Relaxed structures from a DFT study of interstitial Ti at the Lomer edge dislocation in Si (Fd-3m)

They can include metastable forms and reference structures, such as a clean host or a free molecule. Learned potentials proposed many of the starting structures, and made any amorphous part.

The defect in the dipole's cell (Si560Ti), relaxed in r2SCAN:
561
Lattice="19.118 -19.3038 -1.9265 19.1181 19.3038 1.9234 0 0 15.3992" pbc="T T T"
Si 19.203 -17.24 -0.001
Si 21.22 -15.857 -0.002
Si 17.394 -15.833 -0.002
Si 15.899 -11.67 -0.001
Si 19.633 -11.729 -0.002
Si 23.475 -11.724 -0.002
Si 12.127 -11.553 -0.002
Si 25.459 -10.364 -0.002
Si 10.194 -10.289 -0.001
Si 14.051 -10.288 -0.002
Si 17.789 -10.308 -0.001
Si 21.558 -10.335 -0.002
Si 8.279 -6.467 -0.001
Si 12.12 -6.466 -0.001
Si 15.835 -6.3 -0.001
Si 19.548 -6.177 -0.002
Si 23.42 -6.158 -0.002
Si 27.437 -6.076 -0.002
Si 31.318 -6.054 -0.002
Si 10.199 -5.232 -0.001
Si 6.497 -5.017 -0.001
Si 13.904 -5.016 -0.001
Si 17.586 -4.801 -0.002
Si 21.418 -4.788 -0.002
Si 25.393 -4.836 -0.003
Si 33.365 -4.738 -0.002
Si 29.378 -4.597 -0.002
Ti 24.857 -1.85 -0.003
Si 9.001 -1.24 -0.001
Si 11.381 -1.239 0
Si 5.415 -0.758 0
Si 14.956 -0.754 -0.001
Si 1.547 -0.701 0
Si 18.801 -0.698 -0.001
Si 27.003 -0.672 -0.002
Si 35.914 -0.658 -0.003
Si 22.439 -0.515 -0.002
Si 31.975 -0.539 -0.003
Si 18.857 -18.584 1.924
Si 17.583 -14.476 1.923
Si 21.399 -14.486 1.923
Si 19.536 -13.097 1.923
Si 23.4 -13.126 1.923
Si 15.831 -12.982 1.925
Si 10.197 -9.008 1.924
Si 14.054 -9.003 1.923
Si 17.791 -8.971 1.923
Si 21.559 -8.943 1.922
Si 25.464 -8.929 1.923
Si 29.335 -8.938 1.93
Si 8.267 -7.742 1.924
Si 12.129 -7.742 1.924
Si 15.898 -7.614 1.923
Si 23.483 -7.562 1.921
Si 19.635 -7.547 1.922
Si 27.407 -7.498 1.933
Si 10.194 -3.987 1.924
Si 6.586 -3.716 1.925
Si 13.802 -3.715 1.924
Si 17.38 -3.444 1.922
Si 21.203 -3.408 1.909
Si 25.343 -3.432 1.926
Si 33.496 -3.342 1.924
Si 29.416 -3.167 1.94
Si 8.506 -2.472 1.925
Si 11.881 -2.472 1.924
Si 4.992 -2.091 1.925
Si 15.392 -2.086 1.923
Si 19.187 -2.037 1.924
Si 35.59 -2.013 1.923
Si 22.932 -1.876 1.861
Si 31.611 -1.894 1.925
Si 7.941 1.902 1.925
Si 12.443 1.904 1.926
Si 3.942 2.03 1.925
Si 16.436 2.038 1.927
Si 24.039 2.103 1.918
Si 34.524 2.109 1.922
Si 27.602 2.471 1.936
Si 31.007 2.494 1.929
Si 10.192 3.118 1.925
Si 6.047 3.351 1.924
Si 14.335 3.354 1.927
Si 18.253 3.483 1.936
Si 22.086 3.496 1.942
Si 25.669 3.704 1.913
Si 32.929 3.736 1.925
Si 29.298 3.988 1.922
Si 8.265 7.487 1.924
Si 12.138 7.486 1.925
Si 16.038 7.582 1.926
Si 19.879 7.576 1.926
Si 23.614 7.628 1.923
Si 27.38 7.748 1.922
Si 10.205 8.926 1.924
Si 14.063 8.941 1.925
Si 17.958 8.968 1.925
Si 21.727 8.992 1.924
Si 25.459 9.014 1.923
Si 23.689 12.999 1.923
Si 16.132 13.139 1.924
Si 19.989 13.114 1.924
Si 18.128 14.504 1.924
Si 21.938 14.495 1.924
Si 27.253 -1.98 1.966
Si 20.253 2.12 1.96
Si 19.204 -17.24 3.849
Si 21.221 -15.857 3.848
Si 17.395 -15.832 3.848
Si 15.899 -11.669 3.85
Si 19.633 -11.728 3.848
Si 23.474 -11.724 3.848
Si 12.127 -11.554 3.848
Si 25.456 -10.362 3.849
Si 10.193 -10.291 3.847
Si 14.051 -10.288 3.848
Si 17.789 -10.307 3.848
Si 21.558 -10.334 3.847
Si 8.278 -6.467 3.849
Si 12.118 -6.467 3.849
Si 15.831 -6.301 3.848
Si 19.54 -6.173 3.842
Si 23.397 -6.156 3.841
Si 10.198 -5.232 3.849
Si 6.496 -5.017 3.85
Si 13.901 -5.017 3.849
Si 17.58 -4.802 3.845
Si 21.405 -4.78 3.837
Si 9.005 -1.238 3.849
Si 11.386 -1.238 3.85
Si 14.974 -0.754 3.849
Si 18.844 -0.694 3.849
Si 35.913 -0.658 3.848
Si 22.693 -0.612 3.838
Si 26.69 -0.567 3.828
Si 31.976 -0.538 3.85
Si 7.549 0.552 3.85
Si 12.84 0.553 3.85
Si 3.609 0.676 3.85
Si 16.78 0.682 3.848
Si 24.537 0.77 3.828
Si 34.106 0.775 3.848
Si 30.511 1.247 3.846
Si 6.173 4.748 3.849
Si 25.598 5.016 3.838
Si 29.308 5.24 3.845
Si 23.678 6.317 3.849
Si 27.383 6.468 3.844
Si 31.231 6.475 3.846
Si 21.731 10.327 3.849
Si 25.462 10.298 3.848
Si 19.888 11.749 3.849
Si 23.62 11.687 3.848
Si 18.308 15.874 3.849
Si 22.126 15.851 3.849
Si 20.32 17.259 3.848
Si 31.305 -6.051 3.859
Si 27.377 -6.04 3.851
Si 25.306 -4.751 3.879
Si 33.355 -4.736 3.85
Si 29.354 -4.597 3.866
Si 5.416 -0.758 3.85
Si 1.547 -0.701 3.85
Si 20.635 0.748 3.86
Si 28.129 1.237 3.85
Si 10.195 4.579 3.85
Si 14.216 4.75 3.852
Si 18.093 4.839 3.862
Si 21.911 4.842 3.862
Si 33.021 5.035 3.85
Si 8.235 6.042 3.85
Si 12.157 6.041 3.852
Si 16.099 6.189 3.856
Si 19.965 6.218 3.857
Si 14.072 10.37 3.852
Si 17.964 10.355 3.851
Si 16.049 11.74 3.851
Si 12.152 11.814 3.855
Si 18.856 -18.584 5.773
Si 17.584 -14.475 5.773
Si 21.399 -14.486 5.773
Si 19.536 -13.095 5.773
Si 23.4 -13.126 5.773
Si 15.83 -12.983 5.774
Si 10.195 -9.012 5.774
Si 14.052 -9.004 5.773
Si 17.791 -8.968 5.772
Si 21.557 -8.94 5.771
Si 25.456 -8.926 5.773
Si 29.324 -8.925 5.775
Si 8.267 -7.742 5.774
Si 12.127 -7.744 5.774
Si 15.896 -7.615 5.773
Si 23.478 -7.556 5.772
Si 19.635 -7.543 5.77
Si 27.388 -7.482 5.778
Si 10.197 -3.987 5.774
Si 6.588 -3.716 5.774
Si 13.808 -3.715 5.774
Si 17.391 -3.448 5.772
Si 21.219 -3.421 5.769
Si 25.161 -3.316 5.776
Si 33.474 -3.336 5.773
Si 29.329 -3.11 5.773
Si 8.509 -2.471 5.774
Si 11.886 -2.472 5.774
Si 4.992 -2.091 5.775
Si 15.403 -2.088 5.773
Si 19.199 -2.039 5.771
Si 23.048 -1.993 5.757
Si 35.578 -2.012 5.772
Si 27.068 -1.889 5.772
Si 31.579 -1.889 5.773
Si 7.942 1.902 5.774
Si 12.449 1.903 5.775
Si 3.942 2.03 5.775
Si 16.448 2.033 5.775
Si 20.293 2.081 5.781
Si 24.106 2.098 5.763
Si 34.527 2.109 5.772
Si 27.621 2.478 5.771
Si 31.005 2.482 5.772
Si 10.195 3.117 5.775
Si 6.047 3.35 5.774
Si 14.343 3.351 5.775
Si 18.28 3.46 5.778
Si 22.116 3.469 5.773
Si 25.698 3.724 5.77
Si 32.927 3.729 5.772
Si 29.311 3.992 5.77
Si 8.263 7.489 5.776
Si 12.139 7.485 5.779
Si 16.036 7.586 5.779
Si 19.877 7.579 5.78
Si 23.617 7.63 5.774
Si 27.379 7.745 5.77
Si 10.206 8.923 5.781
Si 14.061 8.942 5.779
Si 17.956 8.97 5.778
Si 21.728 8.993 5.774
Si 25.46 9.015 5.774
Si 23.688 13 5.773
Si 16.125 13.143 5.775
Si 19.986 13.116 5.774
Si 18.124 14.505 5.774
Si 21.937 14.495 5.773
Si 19.204 -17.24 7.698
Si 21.22 -15.857 7.698
Si 17.395 -15.832 7.697
Si 15.9 -11.668 7.697
Si 19.633 -11.727 7.698
Si 23.473 -11.722 7.697
Si 12.127 -11.554 7.699
Si 25.454 -10.361 7.697
Si 10.193 -10.292 7.701
Si 14.051 -10.288 7.699
Si 17.79 -10.304 7.698
Si 21.557 -10.331 7.697
Si 8.278 -6.467 7.699
Si 12.118 -6.467 7.698
Si 15.83 -6.302 7.698
Si 19.537 -6.179 7.698
Si 23.401 -6.152 7.697
Si 27.359 -6.026 7.698
Si 31.286 -6.032 7.698
Si 10.198 -5.232 7.699
Si 6.496 -5.017 7.699
Si 13.901 -5.017 7.698
Si 17.581 -4.804 7.698
Si 21.4 -4.789 7.698
Si 25.294 -4.728 7.697
Si 33.346 -4.733 7.698
Si 29.325 -4.569 7.698
Si 9.007 -1.238 7.699
Si 11.388 -1.238 7.699
Si 5.416 -0.758 7.7
Si 14.979 -0.756 7.698
Si 1.546 -0.701 7.699
Si 18.85 -0.697 7.698
Si 22.717 -0.651 7.698
Si 35.911 -0.658 7.697
Si 26.666 -0.538 7.698
Si 31.969 -0.537 7.697
Si 7.549 0.551 7.699
Si 12.843 0.552 7.699
Si 3.609 0.676 7.699
Si 16.785 0.679 7.698
Si 20.652 0.731 7.698
Si 24.529 0.775 7.698
Si 34.103 0.775 7.697
Si 28.124 1.249 7.697
Si 30.507 1.25 7.698
Si 10.196 4.578 7.699
Si 6.173 4.748 7.699
Si 14.22 4.747 7.7
Si 18.105 4.828 7.698
Si 21.93 4.824 7.698
Si 25.608 5.024 7.698
Si 33.02 5.031 7.697
Si 29.312 5.237 7.697
Si 8.235 6.041 7.699
Si 12.16 6.038 7.701
Si 16.107 6.181 7.699
Si 19.977 6.205 7.698
Si 23.683 6.316 7.698
Si 27.392 6.473 7.698
Si 31.233 6.475 7.697
Si 21.73 10.328 7.698
Si 25.462 10.299 7.698
Si 14.068 10.373 7.704
Si 17.96 10.361 7.7
Si 16.044 11.744 7.7
Si 23.619 11.688 7.698
Si 12.147 11.816 7.707
Si 19.886 11.75 7.699
Si 18.3 15.876 7.699
Si 22.124 15.851 7.699
Si 20.316 17.259 7.698
Si 18.857 -18.584 9.623
Si 17.583 -14.475 9.623
Si 21.399 -14.486 9.622
Si 19.536 -13.096 9.622
Si 23.4 -13.126 9.622
Si 15.832 -12.981 9.622
Si 10.197 -9.008 9.624
Si 14.053 -9.003 9.624
Si 17.791 -8.969 9.625
Si 21.557 -8.94 9.624
Si 25.457 -8.926 9.622
Si 29.325 -8.926 9.619
Si 8.266 -7.742 9.624
Si 12.128 -7.742 9.624
Si 15.897 -7.614 9.624
Si 23.479 -7.556 9.623
Si 19.634 -7.543 9.626
Si 27.389 -7.483 9.618
Si 10.197 -3.986 9.624
Si 6.588 -3.716 9.624
Si 13.808 -3.715 9.623
Si 17.391 -3.448 9.623
Si 21.219 -3.42 9.626
Si 25.161 -3.316 9.618
Si 33.474 -3.335 9.622
Si 29.329 -3.11 9.622
Si 8.509 -2.471 9.623
Si 11.886 -2.472 9.624
Si 4.992 -2.091 9.624
Si 15.403 -2.089 9.623
Si 19.199 -2.039 9.625
Si 23.048 -1.993 9.639
Si 35.578 -2.012 9.622
Si 27.068 -1.889 9.624
Si 31.579 -1.889 9.622
Si 7.942 1.902 9.624
Si 12.449 1.902 9.623
Si 3.942 2.03 9.624
Si 16.449 2.032 9.622
Si 20.293 2.081 9.615
Si 24.106 2.098 9.632
Si 34.527 2.109 9.621
Si 27.621 2.477 9.623
Si 31.005 2.482 9.624
Si 10.195 3.116 9.623
Si 6.047 3.35 9.624
Si 14.344 3.349 9.623
Si 18.28 3.46 9.619
Si 22.116 3.469 9.623
Si 25.698 3.724 9.625
Si 32.927 3.729 9.622
Si 29.311 3.992 9.625
Si 8.261 7.489 9.624
Si 12.136 7.487 9.623
Si 16.038 7.583 9.62
Si 19.877 7.579 9.617
Si 23.617 7.63 9.622
Si 27.379 7.745 9.625
Si 10.201 8.928 9.623
Si 14.063 8.938 9.622
Si 17.956 8.969 9.62
Si 21.728 8.992 9.622
Si 25.46 9.015 9.622
Si 23.687 13 9.623
Si 16.119 13.145 9.624
Si 19.983 13.117 9.624
Si 18.12 14.505 9.624
Si 21.935 14.495 9.623
Si 19.203 -17.24 11.548
Si 21.22 -15.857 11.547
Si 17.394 -15.832 11.548
Si 15.899 -11.67 11.548
Si 19.633 -11.729 11.548
Si 23.474 -11.724 11.547
Si 12.127 -11.553 11.55
Si 25.456 -10.362 11.546
Si 10.194 -10.289 11.549
Si 14.051 -10.288 11.549
Si 17.789 -10.307 11.549
Si 21.558 -10.334 11.547
Si 8.278 -6.467 11.549
Si 12.119 -6.466 11.548
Si 15.831 -6.301 11.549
Si 31.305 -6.052 11.535
Si 27.378 -6.04 11.544
Si 10.198 -5.232 11.549
Si 6.496 -5.017 11.548
Si 13.901 -5.016 11.549
Si 25.306 -4.751 11.515
Si 33.355 -4.737 11.544
Si 29.354 -4.598 11.529
Si 9.005 -1.238 11.548
Si 11.386 -1.238 11.549
Si 5.415 -0.758 11.549
Si 14.974 -0.754 11.547
Si 1.547 -0.701 11.549
Si 18.844 -0.694 11.548
Si 35.914 -0.658 11.546
Si 31.976 -0.537 11.545
Si 7.549 0.551 11.549
Si 12.84 0.553 11.548
Si 3.609 0.676 11.549
Si 16.78 0.681 11.548
Si 20.634 0.748 11.536
Si 34.106 0.776 11.545
Si 28.129 1.237 11.544
Si 30.511 1.247 11.55
Si 10.195 4.578 11.547
Si 6.172 4.748 11.548
Si 14.217 4.748 11.545
Si 18.094 4.838 11.536
Si 21.911 4.841 11.535
Si 33.022 5.035 11.544
Si 29.309 5.24 11.549
Si 8.234 6.041 11.548
Si 12.158 6.039 11.545
Si 16.1 6.186 11.542
Si 19.965 6.217 11.54
Si 23.678 6.317 11.546
Si 31.231 6.475 11.549
Si 21.73 10.327 11.547
Si 25.461 10.298 11.548
Si 14.07 10.37 11.543
Si 17.963 10.356 11.547
Si 16.046 11.74 11.547
Si 19.886 11.749 11.547
Si 23.619 11.687 11.547
Si 12.149 11.814 11.541
Si 18.3 15.876 11.548
Si 22.124 15.851 11.548
Si 20.316 17.259 11.548
Si 19.54 -6.173 11.553
Si 23.398 -6.155 11.554
Si 17.58 -4.802 11.551
Si 21.405 -4.78 11.558
Si 22.692 -0.611 11.557
Si 26.69 -0.568 11.567
Si 24.537 0.77 11.568
Si 25.599 5.016 11.557
Si 27.383 6.468 11.551
Si 27.253 -1.98 13.429
Si 20.254 2.119 13.437
Si 18.857 -18.584 13.473
Si 17.583 -14.476 13.473
Si 21.399 -14.487 13.472
Si 19.536 -13.097 13.472
Si 23.4 -13.126 13.472
Si 15.83 -12.983 13.473
Si 10.197 -9.008 13.474
Si 14.054 -9.002 13.473
Si 17.791 -8.971 13.474
Si 21.559 -8.943 13.473
Si 25.464 -8.929 13.472
Si 29.335 -8.939 13.465
Si 8.266 -7.742 13.474
Si 12.129 -7.741 13.473
Si 15.898 -7.614 13.474
Si 23.483 -7.562 13.474
Si 19.636 -7.547 13.474
Si 27.407 -7.498 13.463
Si 10.194 -3.987 13.474
Si 6.586 -3.717 13.473
Si 13.803 -3.714 13.473
Si 17.38 -3.443 13.474
Si 21.204 -3.408 13.486
Si 25.344 -3.432 13.468
Si 33.497 -3.342 13.471
Si 29.417 -3.167 13.454
Si 8.506 -2.472 13.472
Si 11.881 -2.472 13.474
Si 4.992 -2.091 13.474
Si 15.392 -2.085 13.474
Si 19.188 -2.037 13.473
Si 35.59 -2.013 13.471
Si 22.931 -1.875 13.533
Si 31.612 -1.895 13.469
Si 7.941 1.902 13.473
Si 12.443 1.904 13.472
Si 3.942 2.03 13.474
Si 16.436 2.037 13.47
Si 24.038 2.103 13.477
Si 34.524 2.109 13.471
Si 27.602 2.471 13.459
Si 31.007 2.494 13.466
Si 10.193 3.117 13.473
Si 6.046 3.351 13.473
Si 14.335 3.354 13.471
Si 18.253 3.482 13.462
Si 22.086 3.496 13.455
Si 25.669 3.704 13.482
Si 32.93 3.736 13.469
Si 29.298 3.989 13.473
Si 8.263 7.488 13.472
Si 12.139 7.484 13.47
Si 16.039 7.582 13.471
Si 19.879 7.575 13.471
Si 23.614 7.628 13.473
Si 27.381 7.748 13.473
Si 10.206 8.923 13.467
Si 14.063 8.94 13.47
Si 17.958 8.967 13.472
Si 21.727 8.992 13.472
Si 25.459 9.014 13.473
Si 23.687 12.999 13.472
Si 16.126 13.141 13.472
Si 19.986 13.115 13.473
Si 18.124 14.504 13.473
Si 21.936 14.495 13.473
Si 7.548 0.552 15.399
Si 12.829 0.555 15.399
Si 3.609 0.676 15.399
Si 16.755 0.687 15.398
Si 20.498 0.841 15.399
Si 24.382 0.79 15.397
Si 34.106 0.774 15.396
Si 28.158 1.29 15.397
Si 30.535 1.268 15.397
Si 10.195 4.578 15.398
Si 6.173 4.748 15.398
Si 14.216 4.749 15.398
Si 18.098 4.835 15.398
Si 21.915 4.83 15.398
Si 25.603 5.021 15.397
Si 33.02 5.033 15.397
Si 29.308 5.237 15.397
Si 8.236 6.041 15.398
Si 12.158 6.04 15.398
Si 16.102 6.186 15.398
Si 19.97 6.213 15.398
Si 23.677 6.314 15.397
Si 27.387 6.472 15.397
Si 31.23 6.473 15.397
Si 21.73 10.326 15.397
Si 25.461 10.298 15.397
Si 14.073 10.369 15.396
Si 17.964 10.355 15.398
Si 16.049 11.74 15.397
Si 19.887 11.749 15.398
Si 23.619 11.687 15.397
Si 12.152 11.813 15.393
Si 18.308 15.874 15.398
Si 22.126 15.85 15.398
Si 20.32 17.259 15.397
